Relaxed structures: amorphous In35Sn29Zn21Ge15 oxide

A learned potential made each cell by melting and quenching, and DFT then relaxed it at 0 K.

A cell of the glass, with its volume free (Ge6In14O63Sn11Zn8), relaxed in r2SCAN+rVV10:
102
Lattice="10.7801 0 0 0 10.7801 0 0 0 10.7801" pbc="T T T"
O 8.009 4.098 0.235
O 5.738 5.797 0.315
Sn 7.115 2.229 0.535
O 3.546 1.012 0.622
O 2.25 3.392 0.619
In 2.434 8.156 0.746
O 8.529 6.723 0.812
O 6.093 0.52 0.937
Ge 7.261 5.517 1.029
O 0.349 7.51 0.978
O 9.291 10.141 1.093
Sn 1.635 1.498 1.151
O 5.151 3.105 1.351
O 1.722 10.081 1.462
Sn 0.256 5.61 1.779
Zn 5.662 8.7 1.938
Sn 3.465 4.103 2
O 2.219 5.743 2.14
O 3.982 7.669 2.064
In 9.156 8.317 2.113
O 8.133 2.061 2.226
O 10.6 3.816 2.249
Sn 4.741 1.253 2.323
O 0.506 1.102 2.747
O 7.354 5.066 2.719
Zn 8.873 3.669 2.916
O 7.247 8.146 2.924
In 9.247 0.527 3
O 3.024 2.322 2.986
O 4.74 10.19 3.028
Ge 1.218 10.022 3.147
O 4.455 5.268 3.232
O 9.993 6.662 3.319
Ge 3.304 6.745 3.446
O 2.027 8.379 3.536
O 10.341 9.462 3.64
O 5.817 2.316 3.856
O 7.521 10.672 4.106
In 6.157 4.437 4.379
O 2.102 0.023 4.46
Zn 0.537 7.605 4.544
Zn 1.581 1.891 4.553
Zn 8.729 5.863 4.632
O 1.979 6.106 4.615
Zn 7.267 8.761 4.7
O 8.342 3.93 4.767
O 4.281 7.537 4.781
In 3.788 9.563 4.782
Ge 6.528 1.083 4.908
O 10.142 1.126 5.143
O 0.649 3.473 5.097
O 5.039 0.385 5.569
O 4.603 4.929 5.726
Ge 1.182 4.995 5.692
O 7.027 6.034 5.772
O 10.39 5.815 5.884
O 7.538 1.694 6.151
In 9.479 2.868 6.157
O 6.092 8.77 6.21
O 0.756 8.539 6.318
O 8.743 8.648 6.25
In 10.189 10.302 6.381
O 2.766 2.123 6.51
Sn 5.231 6.892 6.492
O 3.263 10.033 6.805
Ge 4.054 0.908 7.02
O 2.156 5.065 7.144
O 5.246 2.339 7.195
Sn 3.957 3.905 7.276
In 10.027 7.292 7.271
O 8.048 3.5 7.843
Zn 7.291 5.327 7.784
O 3.807 7.526 7.842
Sn 7.387 9.176 7.827
O 8.621 0.132 7.854
O 10.733 2.989 7.914
Sn 2.105 8.853 7.981
O 0.668 10.502 8.137
Sn 7.089 1.705 8.161
O 5.243 5.304 8.203
In 1.534 1.724 8.424
O 6.575 7.387 8.374
O 9.072 5.849 8.507
O 6.093 10.644 8.466
O 0.875 7.284 8.72
O 3.554 0.956 8.764
O 2.939 3.534 8.977
O 9.105 8.733 9.077
In 1.828 5.337 9.265
In 9.48 3.733 9.442
Sn 4.959 6.941 9.627
O 5.977 2.471 9.683
O 2.812 9.272 9.799
In 9.753 10.714 9.849
O 8.507 1.712 9.902
In 9.875 7.058 10.057
In 4.656 10.441 10.096
Zn 4.125 2.63 10.22
O 0.521 1.401 10.299
O 3.157 6.414 10.385
O 0.094 5.091 10.454
O 5.401 8.614 10.717

A cell of the glass, with its volume free (Ge6In14O63Sn11Zn8), relaxed in r2SCAN+rVV10:
102
Lattice="10.8918 0 0 0 10.8918 0 0 0 10.8918" pbc="T T T"
O 5.627 10.04 0.021
O 0.364 10.714 0.129
In 2.205 3.87 0.203
O 0.676 5.35 0.231
O 8.558 8.909 0.472
O 8.802 0.986 0.605
O 6.239 4.472 0.729
Sn 7.867 2.854 0.94
O 5.55 7.542 0.931
O 0.767 8.265 1.054
Zn 4.968 1.852 1.244
Zn 9.764 10.273 1.246
O 1.34 2.197 1.423
O 9.303 4.147 1.434
In 2.224 0.232 1.541
Ge 6.072 6.01 1.535
O 2.73 5.254 1.812
O 3.155 9.065 1.822
Sn 1.072 6.524 1.904
Sn 5.125 9.419 1.943
O 4.346 0.448 2.364
In 8.411 8.134 2.437
O 9.976 6.746 2.527
O 4.104 3.016 2.617
O 7.505 6.161 2.594
O 7.014 9.818 2.569
O 7.147 2.337 2.729
Ge 9.489 5.096 2.881
Zn 0.52 2.824 3.018
O 9.839 9.641 3.044
Ge 3.695 4.605 3.128
O 5.074 5.738 3.083
O 0.359 4.732 3.221
O 1.351 10.69 3.46
O 10.013 1.627 3.585
O 1.759 7.091 3.763
In 2.657 8.962 3.868
Zn 4.789 1.765 3.957
O 4.886 9.026 4
Ge 10.504 10.855 4.128
O 8.583 4.281 4.153
Sn 8.132 2.055 4.456
In 6.651 5.214 4.463
O 7.754 8.121 4.55
Sn 6.743 9.865 4.578
O 2.991 4.526 4.73
O 6.361 0.978 4.912
O 5.589 3.591 5.037
O 8.672 0.042 5.076
In 1.191 5.561 5.254
O 3.996 1.59 5.739
O 0.352 3.583 5.686
O 10.131 6.246 5.679
O 0.22 0.203 5.808
O 2.77 9.594 5.898
Zn 9.422 4.45 6.167
O 7.438 5.911 6.194
Sn 8.688 7.491 6.186
O 8.362 2.796 6.26
Sn 4.038 3.581 6.357
O 6.132 9.766 6.476
O 9.933 8.942 6.556
Ge 1.652 10.672 6.742
Zn 4.388 8.96 6.802
O 1.883 6.824 6.889
Sn 5.548 0.843 6.961
O 4.652 5.378 7.095
In 9.176 10.835 7.222
O 2 1.369 7.385
Zn 0.46 7.952 7.442
O 2.4 4.168 7.462
Sn 0.671 3.03 7.586
O 4.735 2.463 8.04
In 6.434 6.169 8.027
O 7.251 0.975 8.083
O 10.228 4.511 8.1
O 7.925 7.656 8.097
O 10.118 1.568 8.15
Zn 8.155 2.859 8.219
O 4.813 7.631 8.207
O 1.146 9.746 8.153
O 4.317 10.593 8.187
Sn 3.14 6.116 8.281
O 6.923 4.331 8.731
O 8.762 9.903 9.109
In 3.112 1.239 9.156
O 10.57 7.805 9.316
O 1.273 2.666 9.561
O 2.612 7.712 9.596
Ge 8.822 8.126 9.706
In 5.289 3.661 9.762
In 4.303 8.985 9.761
O 3.68 5.059 9.886
O 8.94 3.139 10.081
In 9.779 5.116 10.065
In 7.319 0.097 10.158
Sn 1.158 9.014 10.155
In 10.486 1.622 10.268
O 8.33 6.519 10.373
O 2.782 10.421 10.415
O 3.758 2.446 10.715
O 6.379 1.964 10.789

A cell of the glass, with its volume free (Ge6In12O60Sn11Zn8), relaxed in r2SCAN+rVV10:
97
Lattice="10.5953 0 0 0 10.5953 0 0 0 10.5953" pbc="T T T"
O 9.764 10.449 0.082
O 1.648 2.45 0.243
O 4.984 1.576 0.29
Sn 4.143 6.584 0.443
Zn 1.587 4.367 0.706
O 3.615 4.625 0.66
O 2.431 10.374 0.667
In 8.34 4.149 0.952
Ge 5.945 9.628 0.992
O 7.125 0.532 1.106
O 4.465 8.62 1.051
O 5.958 6.095 1.234
O 9.792 2.707 1.382
O 7.252 8.413 1.388
O 0.686 5.8 1.502
Zn 8.75 9.765 1.491
O 0.738 8.462 1.584
Ge 2.535 8.81 1.582
Zn 2.553 1.347 1.832
O 6.6 3.405 1.787
O 8.703 5.958 1.946
Zn 5.04 4.474 2.304
O 3.096 7.119 2.329
Sn 5.883 1.643 2.35
O 5.471 10.263 2.717
O 4.002 2.302 2.824
Sn 7.151 6.808 2.812
In 10.39 7.096 2.907
O 2.832 9.7 3.244
O 8.968 10.579 3.17
O 1.243 1.453 3.256
In 9.788 1.887 3.35
O 3.724 4.881 3.742
O 5.699 7.598 3.85
Ge 2.865 6.382 3.923
O 6.616 5.194 3.954
O 8.614 7.72 4.001
O 6.722 1.951 4.213
O 9.418 3.693 4.188
Sn 4.564 9.105 4.165
O 1.148 6.265 4.295
O 0.381 8.88 4.406
Sn 1.463 0.002 4.637
In 3.246 3.038 4.71
Zn 7.619 3.81 4.848
Sn 9.036 9.543 4.896
Zn 0.102 4.704 5.106
O 3.353 7.631 5.092
O 10.204 0.727 5.336
Zn 6.15 6.225 5.519
O 4.777 10.493 5.56
O 2.671 1.291 5.655
O 7.35 10.308 5.721
O 1.74 3.954 5.785
Ge 6.415 1.34 5.912
O 5.027 2.813 5.991
In 1.012 7.796 6.305
O 2.019 9.696 6.407
O 7.79 2.458 6.538
O 5.758 7.879 6.504
O 7.667 5.239 6.63
O 4.732 5.443 6.636
O 10.447 6.022 6.615
O 9.627 8.737 6.703
Ge 3.509 0.152 6.879
Zn 8.741 6.84 6.974
In 9.674 1.481 7.15
Ge 4.855 3.885 7.401
O 2.324 6.679 7.525
Sn 4.184 7.233 7.542
O 5.771 0.844 7.581
In 6.517 9.444 7.615
In 1.336 4.733 7.674
O 10.053 3.428 7.816
O 3.931 9.229 8.004
Sn 8.085 3.954 8.141
O 8.297 0.171 8.266
O 3.324 3.839 8.28
O 3.125 1.005 8.409
O 7.861 7.96 8.351
O 0.396 0.746 8.642
O 6.083 3.494 8.601
O 0.701 8.481 8.845
Sn 9.459 9.284 8.933
In 2.203 9.891 9.242
O 5.144 6.765 9.295
In 6.685 1.229 9.585
O 0.9 5.237 9.607
O 8.401 2.518 9.714
O 8.161 5.198 9.73
O 6.229 9.68 9.808
In 3.558 2.592 9.876
In 7.267 7.032 10.14
Sn 10.306 1.73 10.281
O 9.314 7.801 10.424
Sn 0.579 7.029 10.461
O 2.533 7.713 10.483

A cell of the glass, with its volume free (Ge5In14O61Sn11Zn8), relaxed in r2SCAN+rVV10:
99
Lattice="10.7369 0 0 0 10.7369 0 0 0 10.7369" pbc="T T T"
O 5.094 8.086 0.162
O 2.37 0.094 0.377
O 2.558 8.139 0.429
Sn 8.512 0.481 0.575
In 10.117 3.3 0.694
In 7.04 8.156 0.739
Zn 4.016 6.742 1.112
O 0.174 7.39 1.065
O 3.836 2.731 1.241
In 0.946 9.395 1.191
O 6.257 2.014 1.595
O 6.743 4.826 1.661
O 8.803 2.13 1.77
O 1.195 2.886 1.752
O 7.316 10.183 1.942
O 9.892 10.225 1.901
In 2.674 1.161 2.143
O 9.402 5.226 2.187
Sn 5.268 3.639 2.431
O 4.117 5.3 2.397
O 4.359 10.563 2.375
Ge 10.679 6.424 2.515
O 7.521 7.526 2.653
Sn 6.136 0.621 3.073
O 1.323 5.524 3.05
O 4.042 7.757 3.124
Zn 8.811 9.059 3.146
O 1.973 9.797 3.098
Sn 7.714 5.636 3.25
In 9.569 1.536 3.497
Ge 3.731 9.403 3.638
O 10.194 7.665 3.699
Sn 1.443 3.623 3.778
O 4.965 2.172 3.866
O 1.921 1.677 3.999
O 10.207 3.379 4.236
O 6.009 4.759 4.154
Sn 4.371 6.113 4.242
O 5.621 9.757 4.327
O 7.538 1.368 4.433
O 3.085 4.51 4.719
O 10.157 0.228 4.883
O 8.526 5.667 5.114
O 8.176 9.252 5.075
In 1.397 10.595 5.196
O 6.081 7.096 5.3
O 3.276 9.716 5.328
Ge 6.533 8.803 5.528
In 5.772 2.424 5.752
In 9.969 7.427 5.76
O 3.359 6.707 5.888
O 1.376 3.459 6.144
O 0.569 5.814 6.116
In 8.536 0.435 6.189
In 10.055 4.007 6.24
Ge 2.274 5.248 6.246
O 0.704 8.799 6.469
O 4.09 1.572 6.624
O 6.665 3.908 6.8
Sn 7.165 5.881 6.759
Zn 4.191 10.424 6.936
O 1.49 0.728 7.141
O 8.294 7.564 7.07
O 5.939 9.394 7.095
O 6.898 1.33 7.244
O 9.459 2.217 7.366
Sn 2.575 2.474 7.566
O 3.187 4.477 7.552
Zn 4.166 7.454 7.6
O 8.788 4.884 7.683
O 9.23 10.32 7.948
O 5.647 6.324 8.016
Ge 1.391 8.502 8.074
O 2.331 6.989 8.282
O 3.251 9.268 8.272
Sn 7.773 2.974 8.411
Sn 0.059 0.814 8.594
Zn 6.762 10.581 8.65
O 10.674 7.22 8.803
Zn 4.595 4.862 8.889
In 8.994 8.388 8.879
O 1.143 2.534 9.01
O 3.734 2.646 9.266
Zn 9.699 5.526 9.328
O 0.717 9.64 9.303
O 6.167 3.837 9.527
O 5.132 0.041 9.747
O 7.416 1.435 9.821
O 8.758 3.885 10.01
In 1.557 6.548 10.22
O 8.091 6.792 10.173
O 7.901 9.576 10.174
Sn 3.74 9.533 10.303
O 10.152 1.208 10.431
In 5.35 2.013 10.406
O 3.377 5.394 10.428
O 0.541 4.786 10.463
In 2.344 3.516 10.618
Zn 7.266 5.076 10.586

A cell of the glass, with its volume free (Ge6In12O60Sn11Zn8), relaxed in r2SCAN+rVV10:
97
Lattice="10.7529 0 0 0 10.7529 0 0 0 10.7529" pbc="T T T"
O 10.574 4.208 0.193
O 10.414 0.847 0.385
O 7.67 0.427 0.534
Ge 8.901 4.088 0.518
O 7.762 8.111 0.544
O 2.006 3.227 0.56
O 8.465 5.762 0.579
Zn 9.693 7.418 0.593
In 4.089 6.918 0.719
Sn 3.93 3.526 0.926
O 2.546 8.254 0.885
In 6.659 2.088 1.182
O 10.555 9.166 1.175
Zn 3.48 10.098 1.392
O 6.005 6.385 1.467
In 1.31 1.426 1.646
O 5.334 9.738 1.664
Zn 9.234 10.662 1.803
In 1.01 4.737 1.863
O 8.235 3.422 2.009
O 5.507 3.674 2.081
O 3.456 1.883 2.15
O 3.055 5.358 2.178
O 0.204 6.627 2.208
Zn 7.257 7.835 2.473
Sn 1.223 8.538 2.522
O 1.915 10.416 2.593
O 0.645 3.025 2.933
In 6.871 4.961 2.893
O 6.122 1.406 3.097
O 8.037 9.635 3.064
O 8.218 6.409 3.324
O 9.782 0.941 3.47
Ge 4.42 1.74 3.605
Sn 6.134 10.168 3.622
O 2.736 7.82 3.671
Ge 2.982 6.121 3.805
O 5.88 8.209 4.008
O 4.26 0.069 4.208
O 10.721 8.582 4.173
In 9.988 6.629 4.296
Sn 10.302 2.578 4.525
O 1.498 5.39 4.481
O 4.51 5.884 4.608
O 3.915 2.945 4.693
In 9.039 10.351 4.938
O 6.88 4.322 4.983
O 9.642 4.465 5.041
O 7.024 0.076 5.367
Sn 5.246 7.537 5.752
In 4.967 4.123 5.928
Zn 3.386 10.454 5.885
O 1.011 2.997 5.983
Ge 8.173 4.922 6.043
Zn 0.779 8.854 6.006
O 1.481 10.65 5.969
O 9.732 1.408 6.102
O 8.633 6.621 6.118
O 3.73 8.586 6.442
Sn 1.438 4.903 6.477
O 0.935 6.967 6.591
O 9.597 9.148 6.563
O 6.48 8.64 6.895
O 3.306 4.865 7.046
O 5.73 6.013 6.982
O 4.323 0.839 7.146
Sn 0.725 1.266 7.158
In 6.249 0.014 7.344
O 8.229 4.064 7.543
Sn 8.271 8.156 7.645
O 5.313 3.547 7.948
O 7.172 1.664 8.327
O 0.847 5.122 8.422
Zn 3.816 8.825 8.419
O 1.908 2.162 8.509
O 10.515 0.264 8.617
Ge 6.972 3.439 8.648
Sn 4.626 5.493 8.624
Sn 1.268 7.172 8.573
O 1.832 9.192 8.558
O 7.778 9.82 8.816
O 3.229 6.991 8.87
O 8.109 6.757 8.958
In 3.736 1.176 9.135
O 4.931 10.14 9.264
In 8.751 0.88 9.506
Zn 1.198 3.618 9.581
O 6.397 4.905 9.709
O 10.589 7.97 9.669
O 5.515 7.39 9.875
O 8.125 3 10.114
Sn 0.73 9.95 10.131
O 3.747 5.054 10.401
Ge 7.058 6.556 10.432
O 4.977 2.23 10.521
In 6.427 9.553 10.568
O 2.405 0.279 10.682

A cell of the glass, with its volume free (Ge5In14O61Sn11Zn8), relaxed in r2SCAN+rVV10:
99
Lattice="10.8679 0 0 0 10.8679 0 0 0 10.8679" pbc="T T T"
O 4.98 3.018 0.077
O 2.437 9.888 0.099
O 9.893 4.762 0.2
Zn 8.202 5.616 0.185
Zn 5.721 8.614 0.188
Sn 10.423 0.087 0.287
O 6.464 6.234 0.254
O 1.195 6.629 0.62
O 5.796 10.618 0.643
O 3.602 5.457 0.789
Sn 2.694 8.086 0.86
O 10.437 8.981 0.863
Ge 10.191 3.291 1.101
O 1.092 3.244 1.339
O 8.838 0.368 1.523
O 3.656 1.186 1.625
O 8.899 6.841 1.607
O 4.512 7.934 1.586
O 7.348 8.951 1.55
Sn 5.314 6.08 1.834
Ge 7.148 10.761 1.843
O 0.642 0.541 1.931
Sn 5.038 2.591 2.137
In 2.018 4.987 2.115
Sn 10.732 7.325 2.108
O 6.818 1.725 2.208
O 9.382 3.251 2.649
O 1.639 8.304 2.57
Sn 2.048 1.74 2.734
O 5.699 4.36 2.735
O 3.195 3.431 2.885
Zn 7.929 7.793 3.048
O 0.38 5.687 3.166
O 6.283 6.872 3.374
In 0.504 9.935 3.434
O 3.287 5.968 3.545
O 7.324 10.62 3.693
In 8.377 1.729 3.754
O 9.923 8.375 3.787
O 2.159 0.167 4.124
O 4.821 2.204 4.221
O 0.97 2.619 4.222
Zn 10.533 4.201 4.185
Zn 4.357 4.248 4.351
O 9.933 0.308 4.603
Ge 2.734 7.001 4.846
O 4.12 8.113 4.973
O 1.467 8.194 5.175
In 8.46 9.74 5.244
Sn 5.879 7.07 5.299
O 7.725 7.807 5.29
O 9.517 2.946 5.416
Zn 10.552 7.368 5.558
Ge 5.395 1.505 5.677
O 5.357 5.179 5.668
In 2.875 9.855 5.707
Sn 0.227 1.564 5.785
O 7.152 1.655 5.788
O 10.661 5.477 5.91
O 4.732 10.81 6.105
O 2.726 5.98 6.311
O 1.118 10.756 6.639
O 4.739 2.613 6.929
O 9.721 8.659 6.862
O 1.47 2.643 7.047
In 9.199 4.345 7.01
Zn 1.381 4.741 7.038
O 7.67 5.692 7.149
O 7.504 10.114 7.067
O 5.693 7.671 7.233
In 6.113 4.245 7.405
O 9.806 1.077 7.505
O 3.346 8.908 7.549
Sn 7.773 1.147 7.798
Zn 3.173 1.818 7.772
In 7.891 7.67 7.795
In 5.505 9.775 7.924
In 3.759 6.83 8.022
O 7.776 3.13 8.089
Sn 10.661 10.025 8.077
O 10.733 4.319 8.439
O 4.852 5.148 8.728
O 3.577 0.116 8.825
O 6.111 0.77 8.815
O 1.03 8.597 8.846
O 2.207 5.498 8.986
In 0.555 2.425 9.067
Ge 2.596 9.453 9.202
O 6.813 8.644 9.424
O 0.795 0.369 9.471
O 2.661 2.65 9.536
O 9.196 6.941 9.457
O 9.244 10.19 9.573
In 0.236 6.065 9.658
O 3.653 8.003 9.84
Sn 3.646 4.303 10.028
In 4.494 0.986 10.483
O 10.027 2.09 10.672
In 8.573 8.514 10.761
